Relaxed structures: MnNiZn6

Hydrostatic pressure was applied to MnNiZn6. The atoms and the lattice relaxed at each pressure.

MnNiZn6 (I4/mmm), spin-polarized, relaxed in PBEsol (VASP):
{"group": "I4/mmm", "cell": {"a": 5.284, "c": 7.33}, "sites": [["Mn", "2a", 0, 0, 0], ["Ni", "2b", 0, 0, 0.5], ["Zn", "4c", 0, 0.5, 0], ["Zn", "8f", 0.25, 0.25, 0.25]]}

MnNiZn6 (I4/mmm), at 3 GPa, spin-polarized, relaxed in r2SCAN (VASP):
{"group": "I4/mmm", "cell": {"a": 5.332, "c": 7.254}, "sites": [["Mn", "2a", 0, 0, 0], ["Ni", "2b", 0, 0, 0.5], ["Zn", "4c", 0, 0.5, 0], ["Zn", "8f", 0.25, 0.25, 0.25]]}

MnNiZn6 (I4/mmm), at 3 GPa, spin-polarized, relaxed in PBEsol (VASP):
{"group": "I4/mmm", "cell": {"a": 5.239, "c": 7.286}, "sites": [["Mn", "2a", 0, 0, 0], ["Ni", "2b", 0, 0, 0.5], ["Zn", "4c", 0, 0.5, 0], ["Zn", "8f", 0.25, 0.25, 0.25]]}

MnNiZn6 (I4/mmm), at 6 GPa, spin-polarized, relaxed in r2SCAN (VASP):
{"group": "I4/mmm", "cell": {"a": 5.292, "c": 7.204}, "sites": [["Mn", "2a", 0, 0, 0], ["Ni", "2b", 0, 0, 0.5], ["Zn", "4c", 0, 0.5, 0], ["Zn", "8f", 0.25, 0.25, 0.25]]}

MnNiZn6 (I4/mmm), at 6 GPa, spin-polarized, relaxed in PBEsol (VASP):
{"group": "I4/mmm", "cell": {"a": 5.2, "c": 7.243}, "sites": [["Mn", "2a", 0, 0, 0], ["Ni", "2b", 0, 0, 0.5], ["Zn", "4c", 0, 0.5, 0], ["Zn", "8f", 0.25, 0.25, 0.25]]}

MnNiZn6 (I4/mmm), at 12 GPa, spin-polarized, relaxed in r2SCAN (VASP):
{"group": "I4/mmm", "cell": {"a": 5.22, "c": 7.127}, "sites": [["Mn", "2a", 0, 0, 0], ["Ni", "2b", 0, 0, 0.5], ["Zn", "4c", 0, 0.5, 0], ["Zn", "8f", 0.25, 0.25, 0.25]]}
